Relaxed point defects in MgAl6GeN8 (P21)

Each is one defect in a periodic cell, named by the atoms that it adds and removes. Nearby atoms may have rearranged, and its site needn't be the most stable one. Unless it was free, the lattice is the bulk crystal's, which may come from another functional.

One N vacancy (Al96Ge16Mg16N127, charge +2, atomic moments summing to 0.5 μB), loosely relaxed in HSE06:
255
Lattice="6.2874 -10.0487 0.0033 6.2874 10.0487 0.0033 0.182 0 21.6941" pbc="T T T"
N 6.988 -8.133 0.403
N 6.999 -3.132 0.386
N 6.924 1.892 0.397
N 6.968 6.923 0.391
Mg 3.921 -4.973 0.526
Ge 7.09 -4.977 0.462
Mg 3.924 -0.336 0.534
Ge 7.091 0.035 0.456
Mg 10.221 0.021 0.537
Ge 0.783 0.072 0.467
Mg 3.916 5.078 0.522
Ge 7.088 5.087 0.468
N 4.001 -2.868 0.569
N 10.3 -2.945 0.582
N 10.303 2.074 0.585
Mg 7.129 -7.513 2.325
N 7.181 -5.442 2.293
Mg 7.162 -2.506 2.313
N 0.894 -0.414 2.288
N 7.178 -0.412 2.284
Mg 7.16 2.531 2.322
N 7.172 4.603 2.286
Mg 7.149 7.552 2.317
Ge 4.039 -2.477 2.426
Ge 10.324 -2.447 2.398
Ge 10.32 2.575 2.396
N 4.015 -5.607 2.462
N 4.019 -0.59 2.498
N 10.306 -0.593 2.473
N 4.016 4.415 2.461
Ge 4.025 2.612 2.646
N 5.497 -8.124 3.324
Al 5.587 -4.984 3.279
Al 8.714 -4.968 3.295
N 2.533 -3.104 3.292
N 5.517 -3.103 3.325
N 8.834 -3.105 3.29
Al 2.441 0.007 3.3
Al 5.604 0.009 3.293
Al 8.749 0.045 3.286
Al 11.871 0.048 3.284
N 2.508 1.902 3.311
N 5.525 1.9 3.34
N 8.824 1.926 3.286
Al 5.615 5.084 3.286
Al 8.745 5.061 3.289
N 5.503 6.943 3.319
Al 5.572 -7.506 5.095
N 5.608 -5.599 5.061
N 8.723 -5.607 5.062
Al 2.461 -2.491 5.089
Al 5.584 -2.489 5.103
Al 8.755 -2.48 5.081
N 2.433 -0.581 5.074
N 5.612 -0.58 5.071
N 8.723 -0.575 5.062
N 11.895 -0.576 5.063
Al 2.441 2.545 5.134
Al 5.597 2.545 5.144
Al 8.755 2.54 5.08
N 5.606 4.442 5.056
N 8.721 4.447 5.064
Al 5.577 7.57 5.093
N 7.155 -8.119 5.942
N 7.174 -3.091 5.933
N 7.176 1.93 5.939
N 7.162 6.957 5.932
Al 4.021 -4.997 5.951
Al 7.16 -4.997 5.966
N 4.019 -3.088 5.971
N 10.306 -3.088 5.973
Al 0.87 0.018 5.965
Al 4.022 0.019 5.957
Al 7.172 0.018 5.967
Al 10.309 0.029 5.952
N 4.017 1.936 5.968
N 10.303 1.938 5.973
Al 4.021 5.059 5.952
Al 7.169 5.05 5.965
N 4.021 -5.605 7.735
N 7.166 -5.608 7.742
Al 7.169 -2.493 7.747
N 0.876 -0.584 7.742
N 4.021 -0.581 7.74
N 7.167 -0.583 7.744
N 10.308 -0.58 7.737
N 4.021 4.441 7.732
N 7.164 4.441 7.741
Al 7.164 7.555 7.747
Al 7.158 -7.517 7.756
Al 4.019 -2.493 7.761
Al 10.307 -2.489 7.761
Al 4.019 2.532 7.767
Al 7.172 2.531 7.754
Al 10.306 2.533 7.761
N 5.591 -8.118 8.622
Al 5.591 -5.002 8.623
Al 8.737 -5.003 8.627
N 2.444 -3.093 8.62
N 5.597 -3.093 8.618
N 8.735 -3.095 8.624
Al 2.447 0.019 8.625
Al 5.594 0.019 8.625
Al 8.739 0.02 8.627
Al 11.877 0.02 8.627
N 2.444 1.93 8.619
N 5.597 1.93 8.617
N 8.735 1.93 8.626
Al 5.591 5.046 8.623
Al 8.737 5.046 8.626
N 5.594 6.954 8.618
Al 5.592 -7.516 10.416
N 5.592 -5.607 10.408
N 8.736 -5.607 10.412
Al 2.446 -2.492 10.415
Al 5.594 -2.493 10.415
Al 8.735 -2.492 10.418
N 2.448 -0.582 10.411
N 5.593 -0.583 10.409
N 8.737 -0.582 10.413
N 11.879 -0.583 10.411
Al 2.446 2.532 10.415
Al 5.594 2.531 10.415
Al 8.735 2.532 10.419
N 5.592 4.441 10.407
N 8.736 4.442 10.412
Al 5.593 7.556 10.414
N 7.163 -8.119 11.29
Al 4.022 -5.004 11.286
Al 7.161 -5.005 11.289
N 4.02 -3.094 11.287
N 7.164 -3.095 11.291
N 10.308 -3.096 11.29
Al 0.873 0.019 11.286
Al 4.022 0.018 11.287
Al 7.163 0.019 11.29
Al 10.31 0.019 11.289
N 4.019 1.929 11.283
N 7.164 1.929 11.289
N 10.307 1.929 11.29
Al 4.022 5.043 11.286
Al 7.162 5.044 11.289
N 7.162 6.954 11.291
Al 7.162 -7.518 13.079
N 4.024 -5.608 13.076
N 7.16 -5.608 13.08
Al 4.019 -2.494 13.078
Al 7.164 -2.494 13.08
Al 10.306 -2.493 13.08
N 0.872 -0.584 13.077
N 4.023 -0.584 13.077
N 7.162 -0.584 13.08
N 10.312 -0.584 13.078
Al 4.018 2.53 13.074
Al 7.164 2.531 13.078
Al 10.308 2.532 13.078
N 4.023 4.44 13.076
N 7.161 4.441 13.08
Al 7.163 7.556 13.08
Al 8.736 -5.007 13.944
Al 2.448 0.016 13.94
Al 8.739 0.017 13.943
N 5.591 1.924 13.948
Al 8.737 5.043 13.944
N 5.59 -8.122 13.955
Al 5.59 -5.009 13.961
N 2.446 -3.097 13.959
N 5.592 -3.099 13.956
N 8.736 -3.098 13.962
Al 5.591 0.014 13.958
Al 11.877 0.016 13.962
N 2.446 1.926 13.954
N 8.737 1.927 13.957
Al 5.591 5.04 13.958
N 5.59 6.95 13.956
Al 5.59 -7.52 15.737
N 8.738 -5.608 15.729
Al 2.447 -2.492 15.747
Al 5.594 -2.5 15.739
N 2.449 -0.583 15.725
N 8.743 -0.583 15.726
Al 2.445 2.533 15.739
Al 5.592 2.528 15.726
Al 8.744 2.533 15.742
N 8.738 4.441 15.73
Al 5.59 7.554 15.738
N 5.591 -5.611 15.77
Al 8.738 -2.491 15.75
N 5.592 -0.59 15.766
N 11.876 -0.586 15.771
N 5.59 4.437 15.767
N 7.148 -8.122 16.631
Al 4.006 -5.006 16.619
Al 7.18 -5.004 16.609
N 4.034 -3.1 16.631
N 7.153 -3.1 16.635
N 10.322 -3.098 16.639
Al 0.887 0.021 16.6
Al 4.007 0.013 16.608
Al 7.182 0.013 16.601
Al 10.294 0.019 16.622
N 4.035 1.921 16.615
N 7.153 1.922 16.617
N 10.322 1.928 16.641
Al 4.005 5.047 16.612
Al 7.177 5.048 16.603
N 7.147 6.952 16.637
Al 7.161 -7.5 18.406
N 3.926 -5.624 18.412
N 7.26 -5.626 18.385
Al 4.012 -2.489 18.405
Al 7.179 -2.487 18.414
Al 10.3 -2.477 18.415
N 0.963 -0.599 18.377
N 3.93 -0.608 18.401
N 7.263 -0.608 18.374
N 10.219 -0.598 18.414
Al 10.305 2.546 18.419
Al 4.005 2.551 18.37
Al 7.203 2.552 18.373
N 3.935 4.422 18.405
N 7.249 4.423 18.381
Al 7.164 7.574 18.415
N 2.448 -3.116 19.223
N 8.745 -3.126 19.241
N 2.461 1.904 19.193
N 8.735 1.913 19.234
Ge 8.732 -4.984 19.303
Ge 2.438 0.046 19.272
Ge 8.726 0.049 19.296
Mg 5.598 5.06 19.35
Ge 8.722 5.071 19.302
N 5.584 -7.952 19.419
Mg 5.606 -5.025 19.372
N 5.582 -2.94 19.401
Mg 5.608 -0.027 19.351
Mg 11.891 0.012 19.382
N 5.583 2.063 19.351
N 5.577 7.121 19.414
N 8.767 -5.515 21.138
Mg 2.512 -2.496 21.138
N 2.467 -0.377 21.124
N 8.755 -0.421 21.126
Mg 2.48 2.505 21.084
Ge 5.785 2.601 21.093
N 8.733 4.575 21.13
Ge 5.67 -7.464 21.24
Ge 5.707 -2.477 21.212
Mg 8.843 -2.479 21.161
Mg 8.847 2.516 21.169
Ge 5.671 7.606 21.233
N 5.776 -5.619 21.314
N 5.801 -0.615 21.286
N 12.073 -0.604 21.313
N 5.755 4.4 21.303

One N vacancy (Al96Ge16Mg16N127, charge +1), loosely relaxed in HSE06:
255
Lattice="6.2874 -10.0487 0.0033 6.2874 10.0487 0.0033 0.182 0 21.6941" pbc="T T T"
N 6.996 -8.14 0.398
N 6.993 -3.134 0.383
N 6.931 1.891 0.398
N 6.979 6.916 0.386
Mg 3.918 -5.005 0.526
Ge 7.086 -4.978 0.461
Mg 3.944 -0.113 0.542
Ge 7.089 0.046 0.461
Mg 10.222 0.012 0.534
Ge 0.793 0.066 0.468
Mg 3.92 5.086 0.528
Ge 7.077 5.072 0.461
N 4.009 -2.931 0.572
N 10.298 -2.934 0.578
N 10.303 2.069 0.579
Mg 7.137 -7.519 2.322
N 7.178 -5.444 2.292
Mg 7.16 -2.513 2.311
N 0.89 -0.426 2.288
N 7.181 -0.427 2.287
Mg 7.157 2.524 2.316
N 7.176 4.601 2.288
Mg 7.15 7.538 2.313
Ge 4.037 -2.472 2.397
Ge 10.321 -2.453 2.396
Ge 4.031 2.559 2.418
Ge 10.32 2.567 2.391
N 4.015 4.405 2.45
N 4.015 -5.619 2.467
N 4.019 -0.594 2.48
N 10.306 -0.596 2.475
N 5.499 -8.131 3.322
Al 5.586 -4.983 3.271
Al 8.733 -4.988 3.28
N 2.54 -3.104 3.287
N 5.509 -3.103 3.32
N 8.833 -3.114 3.288
Al 2.445 0.02 3.285
Al 5.602 0.022 3.278
Al 8.745 0.037 3.282
Al 11.874 0.042 3.28
N 2.532 1.906 3.277
N 5.502 1.906 3.306
N 8.826 1.917 3.286
Al 5.597 5.066 3.268
Al 8.743 5.061 3.28
N 5.5 6.937 3.316
N 5.603 4.441 5.05
Al 5.575 -7.508 5.087
N 5.607 -5.601 5.058
N 8.724 -5.609 5.058
Al 2.461 -2.492 5.076
Al 5.581 -2.488 5.091
Al 8.752 -2.488 5.073
N 2.434 -0.582 5.064
N 5.607 -0.58 5.062
N 8.721 -0.58 5.063
N 11.895 -0.58 5.064
Al 2.458 2.538 5.081
Al 5.579 2.539 5.093
Al 8.751 2.537 5.072
N 8.72 4.444 5.062
Al 5.577 7.562 5.085
N 7.165 -8.119 5.928
Al 4.019 -4.998 5.942
N 7.169 -3.094 5.93
Al 4.02 0.021 5.946
Al 10.307 0.024 5.946
N 7.165 1.929 5.925
Al 4.02 5.053 5.94
N 7.163 6.954 5.93
Al 7.163 -5.003 5.955
N 4.018 -3.089 5.969
N 10.305 -3.09 5.971
Al 0.875 0.018 5.956
Al 7.166 0.018 5.958
N 4.016 1.933 5.96
N 10.303 1.934 5.971
Al 7.163 5.045 5.953
Al 7.163 -7.52 7.74
N 4.019 -5.606 7.732
N 7.164 -5.609 7.739
Al 7.166 -2.496 7.739
N 0.876 -0.585 7.739
N 4.019 -0.582 7.735
N 7.164 -0.584 7.741
N 10.307 -0.582 7.738
Al 7.164 2.529 7.737
N 4.019 4.44 7.729
N 7.161 4.439 7.737
Al 7.164 7.553 7.739
Al 4.018 -2.494 7.754
Al 10.306 -2.492 7.756
Al 4.018 2.53 7.75
Al 10.304 2.532 7.755
N 5.593 -8.119 8.618
Al 5.59 -5.005 8.618
Al 8.736 -5.005 8.62
N 2.443 -3.095 8.62
N 5.595 -3.095 8.618
N 8.732 -3.095 8.623
Al 2.448 0.019 8.62
Al 5.591 0.018 8.62
Al 8.736 0.02 8.622
Al 11.878 0.019 8.623
N 2.445 1.929 8.617
N 5.594 1.929 8.615
N 8.73 1.93 8.621
Al 5.59 5.044 8.617
Al 8.735 5.044 8.619
N 5.593 6.953 8.618
Al 5.593 -7.517 10.412
N 5.592 -5.607 10.407
N 8.736 -5.607 10.41
Al 2.447 -2.492 10.413
Al 5.594 -2.493 10.412
Al 8.734 -2.492 10.415
N 2.448 -0.581 10.411
N 5.593 -0.582 10.409
N 8.736 -0.581 10.413
N 11.88 -0.582 10.412
Al 2.446 2.532 10.41
Al 5.594 2.531 10.41
Al 8.734 2.532 10.414
N 5.592 4.442 10.406
N 8.735 4.443 10.41
Al 5.594 7.556 10.412
N 7.163 -8.118 11.292
Al 4.021 -5.005 11.286
Al 7.162 -5.005 11.289
N 4.02 -3.094 11.288
N 7.163 -3.094 11.292
N 10.308 -3.094 11.291
Al 0.874 0.02 11.288
Al 4.022 0.019 11.287
Al 7.163 0.02 11.29
Al 10.31 0.02 11.291
N 4.019 1.93 11.286
N 7.164 1.931 11.291
N 10.307 1.931 11.291
Al 4.022 5.044 11.286
Al 7.162 5.044 11.289
N 7.163 6.955 11.292
Al 7.164 -7.516 13.083
N 4.024 -5.605 13.078
N 7.161 -5.605 13.081
Al 4.02 -2.492 13.08
Al 7.165 -2.491 13.082
Al 10.307 -2.491 13.083
N 0.873 -0.581 13.08
N 4.024 -0.581 13.079
N 7.162 -0.581 13.082
N 10.312 -0.58 13.082
Al 4.019 2.533 13.078
Al 7.165 2.533 13.082
Al 10.307 2.533 13.083
N 4.024 4.443 13.077
N 7.161 4.444 13.081
Al 7.164 7.557 13.083
Al 8.737 -5.004 13.949
Al 2.45 0.02 13.947
N 5.591 -8.119 13.96
Al 5.591 -5.006 13.966
N 2.448 -3.093 13.963
N 5.593 -3.095 13.959
N 8.736 -3.093 13.965
Al 5.592 0.018 13.964
Al 8.738 0.021 13.951
Al 11.878 0.019 13.969
N 2.448 1.931 13.962
N 5.592 1.929 13.956
N 8.736 1.932 13.967
Al 5.591 5.043 13.964
Al 8.737 5.045 13.951
N 5.592 6.954 13.959
Al 5.593 -7.518 15.748
N 8.741 -5.604 15.731
Al 5.595 -2.495 15.746
N 2.452 -0.58 15.729
N 8.741 -0.578 15.733
Al 5.595 2.532 15.741
N 8.739 4.445 15.733
Al 5.593 7.556 15.746
N 5.592 -5.607 15.773
Al 2.449 -2.49 15.756
Al 8.739 -2.488 15.759
N 5.594 -0.585 15.769
N 11.879 -0.583 15.776
Al 2.449 2.536 15.754
Al 8.738 2.536 15.762
N 5.592 4.442 15.77
N 7.151 -8.119 16.642
Al 4.006 -5.004 16.628
Al 7.181 -5.002 16.617
N 4.036 -3.096 16.636
N 7.154 -3.095 16.641
N 10.323 -3.095 16.641
Al 0.891 0.023 16.613
Al 4.009 0.019 16.621
Al 7.18 0.022 16.617
Al 10.295 0.022 16.632
N 4.037 1.927 16.629
N 7.148 1.93 16.643
N 10.323 1.93 16.644
Al 4.008 5.047 16.624
Al 7.178 5.048 16.618
N 7.15 6.954 16.642
Al 7.166 -7.497 18.427
N 3.927 -5.622 18.414
N 7.259 -5.623 18.387
Al 4.016 -2.485 18.418
Al 7.175 -2.482 18.429
Al 10.304 -2.483 18.425
N 0.969 -0.601 18.384
N 3.933 -0.604 18.407
N 7.259 -0.605 18.383
N 10.22 -0.603 18.417
Al 4.015 2.546 18.403
Al 10.303 2.546 18.428
Al 7.175 2.551 18.427
N 3.936 4.422 18.409
N 7.25 4.425 18.389
Al 7.167 7.569 18.429
N 2.453 -3.113 19.233
N 8.745 -3.126 19.24
N 2.46 1.908 19.217
N 8.738 1.91 19.236
Ge 8.733 -4.987 19.312
Ge 2.443 0.049 19.29
Ge 8.727 0.05 19.305
Ge 8.723 5.072 19.313
N 5.583 -7.959 19.418
Mg 5.605 -5.023 19.382
N 5.582 -2.938 19.409
Mg 5.608 -0.007 19.375
Mg 11.892 0.009 19.386
N 5.569 2.079 19.412
Mg 5.602 5.027 19.388
N 5.579 7.109 19.417
N 8.765 -5.504 21.14
N 2.483 -0.386 21.135
N 8.752 -0.428 21.127
Mg 2.535 2.506 21.132
N 8.734 4.567 21.129
Ge 5.678 -7.473 21.241
Mg 2.538 -2.487 21.16
Ge 5.687 -2.472 21.23
Mg 8.836 -2.481 21.164
Mg 8.82 2.51 21.176
Ge 5.637 2.553 21.241
Ge 5.68 7.598 21.237
N 5.778 -5.631 21.313
N 5.788 -0.617 21.306
N 12.08 -0.608 21.312
N 5.75 4.388 21.327

One N vacancy (Al96Ge16Mg16N127, atomic moments summing to 0.7 μB), loosely relaxed in HSE06:
255
Lattice="6.2874 -10.0487 0.0033 6.2874 10.0487 0.0033 0.182 0 21.6941" pbc="T T T"
N 7.017 -8.142 0.391
N 6.99 -3.139 0.382
N 6.886 1.893 0.36
Ge 7.062 5.045 0.442
N 6.986 6.9 0.378
Mg 3.917 -5.027 0.525
Ge 7.092 -4.985 0.463
Mg 10.221 0.003 0.531
Ge 0.803 0.062 0.467
Ge 7.07 0.059 0.45
Mg 3.934 5.05 0.543
N 4.012 -2.966 0.576
N 10.3 -2.951 0.578
Mg 3.969 0.046 0.553
N 10.301 2.062 0.572
Mg 7.145 -7.531 2.329
N 7.17 -5.45 2.296
Mg 7.151 -2.514 2.308
N 0.884 -0.437 2.288
N 7.168 -0.427 2.282
Mg 7.103 2.51 2.291
N 7.166 4.594 2.281
Mg 7.145 7.521 2.307
Ge 4.028 -2.465 2.386
Ge 10.318 -2.467 2.395
Ge 3.962 2.5 2.378
Ge 10.307 2.557 2.387
N 4.008 -5.63 2.47
N 4.006 -0.594 2.474
N 10.296 -0.606 2.477
N 3.996 4.391 2.475
N 5.487 -8.138 3.32
Al 5.58 -4.986 3.267
Al 8.733 -4.999 3.285
N 2.536 -3.112 3.288
N 5.498 -3.107 3.319
N 8.823 -3.115 3.293
Al 2.434 0.029 3.295
Al 5.585 0.038 3.278
Al 8.73 0.036 3.271
Al 11.869 0.034 3.273
N 5.474 1.908 3.335
N 8.801 1.918 3.275
Al 5.574 5.04 3.263
Al 8.729 5.053 3.271
N 5.496 6.925 3.32
N 2.481 1.901 3.369
Al 5.571 -7.512 5.083
N 5.603 -5.603 5.062
N 8.716 -5.601 5.08
Al 2.459 -2.496 5.071
Al 5.574 -2.487 5.084
Al 8.745 -2.488 5.071
N 2.43 -0.592 5.077
N 5.6 -0.582 5.067
N 8.715 -0.578 5.062
N 11.891 -0.582 5.066
Al 2.444 2.541 5.111
Al 5.564 2.538 5.089
Al 8.738 2.536 5.061
N 5.598 4.443 5.064
N 8.714 4.444 5.063
Al 5.576 7.558 5.08
Al 4.015 -5.001 5.936
N 7.161 -3.091 5.935
Al 4.015 0.026 5.945
Al 10.302 0.026 5.938
N 7.159 1.932 5.934
Al 4.016 5.054 5.943
N 7.161 6.952 5.935
N 7.145 -8.119 5.958
Al 7.157 -5 5.958
N 4.015 -3.092 5.973
N 10.301 -3.086 5.975
Al 0.871 0.02 5.956
Al 7.159 0.022 5.953
N 4.01 1.936 5.988
N 10.293 1.936 5.97
Al 7.157 5.043 5.952
Al 7.156 -7.514 7.749
N 4.018 -5.602 7.735
N 7.161 -5.602 7.749
Al 7.164 -2.489 7.736
N 0.874 -0.582 7.745
N 4.019 -0.578 7.742
N 7.163 -0.578 7.744
N 10.306 -0.576 7.738
Al 7.163 2.533 7.735
Al 10.302 2.536 7.749
N 4.019 4.448 7.741
N 7.162 4.444 7.744
Al 7.164 7.556 7.736
Al 4.017 -2.488 7.75
Al 10.305 -2.486 7.753
Al 4.017 2.537 7.76
N 5.586 -8.115 8.625
Al 5.588 -4.999 8.618
Al 8.734 -4.998 8.622
N 2.443 -3.09 8.622
N 5.594 -3.089 8.62
N 8.731 -3.088 8.625
Al 2.447 0.024 8.619
Al 5.591 0.025 8.619
Al 8.735 0.025 8.62
Al 11.876 0.024 8.622
N 2.441 1.935 8.626
N 5.595 1.935 8.624
N 8.73 1.935 8.623
Al 5.591 5.05 8.619
Al 8.735 5.049 8.62
N 5.593 6.959 8.621
Al 5.594 -7.51 10.412
N 5.594 -5.599 10.409
N 8.738 -5.6 10.415
Al 2.449 -2.486 10.411
Al 5.596 -2.486 10.411
Al 8.737 -2.486 10.414
N 2.451 -0.576 10.412
N 5.595 -0.576 10.41
N 8.74 -0.575 10.413
N 11.882 -0.577 10.413
Al 2.448 2.539 10.413
Al 5.597 2.538 10.413
Al 8.737 2.538 10.412
N 5.595 4.449 10.41
N 8.739 4.449 10.413
Al 5.596 7.563 10.411
N 7.164 -8.112 11.291
Al 4.025 -4.997 11.286
Al 7.165 -4.997 11.289
N 4.023 -3.087 11.288
N 7.166 -3.087 11.291
N 10.31 -3.087 11.291
Al 0.877 0.026 11.286
Al 4.025 0.027 11.287
Al 7.166 0.027 11.289
Al 10.313 0.026 11.29
N 4.022 1.937 11.285
N 7.168 1.937 11.289
N 10.31 1.936 11.288
Al 4.025 5.051 11.287
Al 7.166 5.051 11.289
N 7.166 6.961 11.292
Al 7.168 -7.509 13.08
N 4.032 -5.598 13.075
N 7.166 -5.599 13.079
Al 4.025 -2.484 13.08
Al 7.17 -2.485 13.083
Al 10.313 -2.485 13.084
N 0.878 -0.575 13.077
N 4.03 -0.574 13.076
N 7.168 -0.575 13.08
N 10.319 -0.576 13.079
Al 4.024 2.539 13.077
Al 7.173 2.539 13.079
Al 10.316 2.54 13.078
N 4.03 4.449 13.076
N 7.168 4.45 13.079
Al 7.169 7.564 13.083
Al 8.742 -4.997 13.948
Al 2.455 0.027 13.945
Al 8.746 0.027 13.949
N 5.599 1.935 13.946
Al 8.746 5.053 13.948
N 5.598 -8.113 13.956
Al 5.598 -5 13.966
N 2.454 -3.086 13.959
N 5.598 -3.089 13.957
N 8.741 -3.087 13.963
Al 5.598 0.025 13.962
Al 11.885 0.024 13.97
N 2.451 1.937 13.953
N 8.748 1.937 13.953
Al 5.598 5.049 13.964
N 5.598 6.96 13.957
Al 5.604 -7.513 15.747
N 8.746 -5.598 15.725
Al 5.603 -2.489 15.748
N 2.459 -0.574 15.723
N 8.752 -0.576 15.726
Al 2.454 2.541 15.748
Al 5.607 2.535 15.736
Al 8.757 2.543 15.747
N 8.753 4.453 15.724
Al 5.601 7.561 15.748
N 5.601 -5.602 15.767
Al 2.458 -2.482 15.757
Al 8.745 -2.484 15.761
N 5.601 -0.579 15.763
N 11.888 -0.578 15.772
N 5.602 4.447 15.764
N 7.16 -8.115 16.637
Al 4.017 -4.998 16.63
Al 7.189 -4.999 16.621
N 4.043 -3.091 16.632
N 7.16 -3.093 16.637
N 10.331 -3.091 16.635
Al 0.901 0.026 16.618
Al 4.017 0.026 16.621
Al 7.191 0.027 16.612
Al 10.304 0.025 16.634
N 4.04 1.931 16.602
N 7.177 1.933 16.602
N 10.337 1.934 16.636
Al 4.015 5.051 16.624
Al 7.191 5.056 16.612
N 7.16 6.963 16.637
Al 7.183 -7.499 18.432
N 3.942 -5.619 18.409
N 7.268 -5.624 18.384
Al 4.027 -2.479 18.422
Al 7.18 -2.484 18.433
Al 10.313 -2.486 18.427
N 0.983 -0.599 18.385
N 3.941 -0.601 18.4
N 7.271 -0.609 18.371
N 10.229 -0.604 18.413
Al 4.042 2.543 18.385
Al 10.322 2.549 18.428
Al 7.207 2.558 18.388
N 3.939 4.425 18.398
N 7.275 4.437 18.369
Al 7.178 7.569 18.436
N 2.466 -3.109 19.235
N 8.752 -3.129 19.236
N 2.48 1.913 19.208
N 8.759 1.908 19.218
Ge 8.742 -4.992 19.32
Ge 8.732 0.049 19.304
Ge 2.458 0.056 19.301
N 5.632 2.082 19.281
Ge 8.735 5.074 19.317
N 5.598 -7.963 19.413
Mg 5.616 -5.024 19.389
N 5.588 -2.941 19.409
Mg 5.621 0.01 19.367
Mg 11.903 0.004 19.391
Mg 5.616 5.009 19.383
N 5.588 7.104 19.41
N 8.768 -5.51 21.141
N 2.504 -0.385 21.143
N 8.746 -0.433 21.124
N 8.739 4.554 21.121
Ge 5.69 -7.484 21.245
Mg 2.553 -2.479 21.174
Ge 5.678 -2.471 21.24
Mg 8.836 -2.491 21.168
Mg 2.618 2.487 21.158
Ge 5.538 2.503 21.155
Mg 8.793 2.497 21.171
Ge 5.685 7.583 21.239
N 5.783 -5.642 21.314
N 5.771 -0.624 21.302
N 12.086 -0.619 21.314
N 5.748 4.365 21.304
